Relaxed structures: Pnnm RuP2(010) on Fm-3m ZrO2(110)

5 cells of RuP2(010) on 4 of ZrO2(110), with [100] along [001]; the film is strained by −0.5% and −0.5% in the plane and +0.2% along its normal. The learned potential PET-MAD placed the film on the substrate, for up to three pairs of terminations. DFT then relaxed up to 6 Å on each side of the interface, with the rest of the substrate held and the rest of the film rigid, and the same atoms of each slab alone.

The interface (88 O, 80 P, 40 Ru and 44 Zr atoms), relaxed in r2SCAN+rVV10:
252
Lattice="0 5.0807 0 -14.3704 0 0 0 0 56" pbc="T T F"
O -12.574 1.227 6.906
O -8.981 1.227 6.906
O -5.389 1.227 6.906
O -1.796 1.227 6.906
O -12.575 3.863 6.905
O -8.982 3.863 6.905
O -5.389 3.863 6.905
O -1.797 3.863 6.905
Zr -10.777 5.079 7.169
Zr -7.184 5.079 7.169
Zr -3.592 5.079 7.169
Zr 0.001 5.079 7.169
Zr -12.572 2.539 8.56
Zr -8.98 2.539 8.56
Zr -5.387 2.539 8.56
Zr -1.795 2.539 8.56
O -10.777 1.272 8.742
O -7.184 1.272 8.742
O -3.592 1.272 8.742
O 0.001 1.272 8.742
O -14.369 3.796 8.741
O -10.776 3.796 8.741
O -7.184 3.796 8.741
O -3.591 3.796 8.741
O -12.573 1.271 10.536
O -8.981 1.271 10.536
O -5.388 1.271 10.536
O -1.795 1.271 10.536
O -12.574 3.819 10.536
O -8.981 3.819 10.536
O -5.389 3.819 10.536
O -1.796 3.819 10.536
Zr -10.778 0 10.609
Zr -7.186 0 10.609
Zr -3.593 0 10.609
Zr 0 0 10.609
O -10.778 1.27 12.325
O -7.185 1.27 12.325
O -3.593 1.27 12.325
O 0 1.27 12.325
Zr -12.574 2.54 12.325
Zr -8.982 2.54 12.325
Zr -5.389 2.54 12.325
Zr -1.796 2.54 12.325
O -10.778 3.811 12.325
O -7.185 3.811 12.325
O -3.593 3.811 12.325
O 0 3.811 12.325
Zr -10.778 0 14.121
Zr -7.185 0 14.121
Zr -3.593 0 14.121
Zr 0 0 14.121
O -12.574 1.27 14.121
O -8.982 1.27 14.121
O -5.389 1.27 14.121
O -1.796 1.27 14.121
O -12.574 3.811 14.121
O -8.982 3.811 14.121
O -5.389 3.811 14.121
O -1.796 3.811 14.121
O -10.778 1.27 15.917
O -7.185 1.27 15.917
O -3.593 1.27 15.917
O 0 1.27 15.917
Zr -12.574 2.54 15.917
Zr -8.982 2.54 15.917
Zr -5.389 2.54 15.917
Zr -1.796 2.54 15.917
O -10.778 3.811 15.917
O -7.185 3.811 15.917
O -3.593 3.811 15.917
O 0 3.811 15.917
Zr -10.778 0 17.713
Zr -7.185 0 17.713
Zr -3.593 0 17.713
Zr 0 0 17.713
O -12.574 1.27 17.713
O -8.982 1.27 17.713
O -5.389 1.27 17.713
O -1.796 1.27 17.713
O -12.574 3.811 17.713
O -8.982 3.811 17.713
O -5.389 3.811 17.713
O -1.796 3.811 17.713
O -10.778 1.27 19.51
O -7.185 1.27 19.51
O -3.593 1.27 19.51
O 0 1.27 19.51
Zr -12.574 2.54 19.51
Zr -8.982 2.54 19.51
Zr -5.389 2.54 19.51
Zr -1.796 2.54 19.51
O -10.778 3.811 19.51
O -7.185 3.811 19.51
O -3.593 3.811 19.51
O 0 3.811 19.51
O -12.514 1.099 21.246
O -9.038 1.101 21.239
O -5.358 3.763 21.249
O -1.829 3.761 21.248
O -5.391 1.224 21.344
O -1.794 1.224 21.345
Zr -3.592 5.044 21.321
Zr -14.365 5.08 21.313
Zr -10.773 5.073 21.259
Zr -7.191 5.08 21.311
O -12.755 3.647 21.387
O -8.804 3.649 21.386
O -14.257 1.484 23
O -7.298 1.471 22.998
Zr -5.402 2.534 23.042
Zr -1.783 2.536 23.043
O -10.776 3.838 22.955
O -10.77 1.331 23.123
O -3.592 1.438 23.06
Zr -12.501 2.53 23.191
Zr -9.041 2.54 23.199
O -3.596 3.976 23.249
O -6.77 4.083 23.29
O -0.436 4.102 23.288
O -12.594 4.054 24.494
O -8.97 4.056 24.507
O -5.495 1.367 24.764
O -1.691 1.371 24.767
Zr -10.784 5.031 24.765
Zr -14.27 0.189 24.888
Zr -7.288 0.185 24.89
Zr -3.593 0.425 24.905
O -12.562 1.357 25.108
O -8.985 1.362 25.112
O -5.081 4.077 25.624
O -2.106 4.079 25.625
P -10.78 3.518 27.005
P -13.814 3.571 27.026
P -7.742 3.571 27.028
P -5.004 3.439 27.079
P -2.184 3.439 27.08
Ru -12.417 1.841 27.685
Ru -9.141 1.841 27.683
Ru -3.594 1.779 27.722
Ru -6.39 1.792 27.818
Ru -0.797 1.792 27.817
P -10.779 0.133 28.375
P -13.682 0.082 28.497
P -7.877 0.083 28.497
P -4.99 0.057 28.474
P -2.197 0.058 28.474
P -12.236 2.573 29.824
P -9.323 2.574 29.824
P -6.468 2.565 29.931
P -3.594 2.561 29.92
P -0.721 2.565 29.93
Ru -10.779 4.297 30.615
Ru -13.652 4.292 30.658
Ru -7.906 4.293 30.659
Ru -5.021 4.277 30.657
Ru -2.167 4.277 30.657
P -12.209 0.923 31.366
P -9.35 0.924 31.366
P -6.467 0.901 31.407
P -3.594 0.914 31.414
P -0.721 0.901 31.406
P -13.654 3.466 32.843
P -10.779 3.466 32.843
P -7.905 3.466 32.843
P -5.031 3.466 32.843
P -2.157 3.466 32.843
Ru -12.216 1.746 33.592
Ru -9.342 1.746 33.592
Ru -6.468 1.746 33.592
Ru -3.594 1.746 33.592
Ru -0.72 1.746 33.592
P -13.654 0.027 34.342
P -10.779 0.027 34.342
P -7.905 0.027 34.342
P -5.031 0.027 34.342
P -2.157 0.027 34.342
P -12.217 2.567 35.797
P -9.342 2.567 35.797
P -6.468 2.567 35.797
P -3.594 2.567 35.797
P -0.72 2.567 35.797
Ru -13.654 4.287 36.546
Ru -10.78 4.287 36.546
Ru -7.905 4.287 36.546
Ru -5.031 4.287 36.546
Ru -2.157 4.287 36.546
P -12.217 0.926 37.295
P -9.343 0.926 37.295
P -6.468 0.926 37.295
P -3.594 0.926 37.295
P -0.72 0.926 37.295
P -13.654 3.466 38.75
P -10.779 3.466 38.75
P -7.905 3.466 38.75
P -5.031 3.466 38.75
P -2.157 3.466 38.75
Ru -12.216 1.746 39.499
Ru -9.342 1.746 39.499
Ru -6.468 1.746 39.499
Ru -3.594 1.746 39.499
Ru -0.72 1.746 39.499
P -13.654 0.027 40.248
P -10.779 0.027 40.248
P -7.905 0.027 40.248
P -5.031 0.027 40.248
P -2.157 0.027 40.248
P -12.217 2.567 41.703
P -9.342 2.567 41.703
P -6.468 2.567 41.703
P -3.594 2.567 41.703
P -0.72 2.567 41.703
Ru -13.654 4.287 42.452
Ru -10.78 4.287 42.452
Ru -7.905 4.287 42.452
Ru -5.031 4.287 42.452
Ru -2.157 4.287 42.452
P -12.217 0.926 43.201
P -9.343 0.926 43.201
P -6.468 0.926 43.201
P -3.594 0.926 43.201
P -0.72 0.926 43.201
P -13.652 3.46 44.664
P -10.777 3.46 44.664
P -7.903 3.46 44.664
P -5.029 3.46 44.664
P -2.155 3.46 44.664
Ru -12.215 1.751 45.384
Ru -9.341 1.751 45.384
Ru -6.467 1.751 45.384
Ru -3.593 1.751 45.384
Ru -0.719 1.751 45.384
P -13.653 0.038 46.161
P -10.779 0.038 46.161
P -7.904 0.038 46.161
P -5.03 0.038 46.161
P -2.156 0.038 46.161
P -12.216 2.596 47.595
P -9.342 2.596 47.595
P -6.468 2.596 47.595
P -3.594 2.596 47.595
P -0.72 2.596 47.595
Ru -13.656 4.322 48.254
Ru -10.782 4.322 48.254
Ru -7.907 4.322 48.254
Ru -5.033 4.322 48.254
Ru -2.159 4.322 48.254
P -12.216 0.952 49.065
P -9.342 0.952 49.065
P -6.468 0.952 49.065
P -3.594 0.952 49.065
P -0.72 0.952 49.065

The strained slab of Pnnm RuP2(010) alone (80 P and 40 Ru atoms), relaxed in r2SCAN+rVV10:
120
Lattice="0 5.0807 0 -14.3704 0 0 0 0 35.84" pbc="T T F"
P -13.671 3.551 6.807
P -10.797 3.551 6.807
P -7.923 3.551 6.807
P -5.049 3.551 6.807
P -2.175 3.551 6.807
Ru -12.234 1.865 7.713
Ru -9.36 1.865 7.713
Ru -6.486 1.865 7.713
Ru -3.612 1.865 7.713
Ru -0.738 1.865 7.713
P -13.671 0.085 8.327
P -10.797 0.084 8.327
P -7.923 0.085 8.327
P -5.049 0.085 8.327
P -2.175 0.084 8.327
P -12.234 2.619 9.786
P -9.36 2.619 9.786
P -6.486 2.619 9.786
P -3.612 2.619 9.786
P -0.738 2.619 9.786
Ru -13.671 4.333 10.545
Ru -10.797 4.333 10.545
Ru -7.923 4.333 10.545
Ru -5.049 4.333 10.545
Ru -2.175 4.333 10.545
P -12.234 0.96 11.287
P -9.36 0.96 11.287
P -6.486 0.96 11.287
P -3.612 0.96 11.287
P -0.738 0.96 11.287
P -13.671 3.518 12.742
P -10.797 3.518 12.742
P -7.923 3.518 12.742
P -5.049 3.518 12.742
P -2.175 3.518 12.742
Ru -12.234 1.798 13.491
Ru -9.36 1.798 13.491
Ru -6.486 1.798 13.491
Ru -3.612 1.798 13.491
Ru -0.738 1.798 13.491
P -13.671 0.078 14.24
P -10.797 0.078 14.24
P -7.923 0.078 14.24
P -5.049 0.078 14.24
P -2.175 0.078 14.24
P -12.234 2.619 15.695
P -9.36 2.619 15.695
P -6.486 2.619 15.695
P -3.612 2.619 15.695
P -0.738 2.619 15.695
Ru -13.671 4.338 16.444
Ru -10.797 4.338 16.444
Ru -7.923 4.338 16.444
Ru -5.049 4.338 16.444
Ru -2.175 4.338 16.444
P -12.235 0.977 17.194
P -9.36 0.977 17.194
P -6.486 0.977 17.194
P -3.612 0.977 17.194
P -0.738 0.977 17.194
P -13.671 3.518 18.648
P -10.797 3.518 18.648
P -7.923 3.518 18.648
P -5.049 3.518 18.648
P -2.175 3.518 18.648
Ru -12.234 1.798 19.397
Ru -9.36 1.798 19.397
Ru -6.486 1.798 19.397
Ru -3.612 1.798 19.397
Ru -0.738 1.798 19.397
P -13.671 0.078 20.147
P -10.797 0.078 20.147
P -7.923 0.078 20.147
P -5.049 0.078 20.147
P -2.175 0.078 20.147
P -12.234 2.619 21.601
P -9.36 2.619 21.601
P -6.486 2.619 21.601
P -3.612 2.619 21.601
P -0.738 2.619 21.601
Ru -13.671 4.338 22.351
Ru -10.797 4.338 22.351
Ru -7.923 4.338 22.351
Ru -5.049 4.338 22.351
Ru -2.175 4.338 22.351
P -12.235 0.977 23.1
P -9.36 0.977 23.1
P -6.486 0.977 23.1
P -3.612 0.977 23.1
P -0.738 0.977 23.1
P -13.669 3.511 24.563
P -10.795 3.511 24.563
P -7.921 3.511 24.563
P -5.047 3.511 24.563
P -2.173 3.511 24.563
Ru -12.233 1.802 25.282
Ru -9.359 1.802 25.282
Ru -6.485 1.802 25.282
Ru -3.611 1.802 25.282
Ru -0.737 1.802 25.282
P -13.67 0.089 26.06
P -10.796 0.089 26.06
P -7.922 0.089 26.06
P -5.048 0.089 26.06
P -2.174 0.089 26.06
P -12.234 2.647 27.493
P -9.36 2.647 27.493
P -6.486 2.647 27.493
P -3.612 2.647 27.493
P -0.738 2.647 27.493
Ru -13.673 4.373 28.152
Ru -10.799 4.373 28.152
Ru -7.925 4.373 28.152
Ru -5.051 4.373 28.152
Ru -2.177 4.373 28.152
P -12.234 1.003 28.963
P -9.36 1.003 28.963
P -6.486 1.003 28.963
P -3.612 1.003 28.963
P -0.738 1.003 28.963
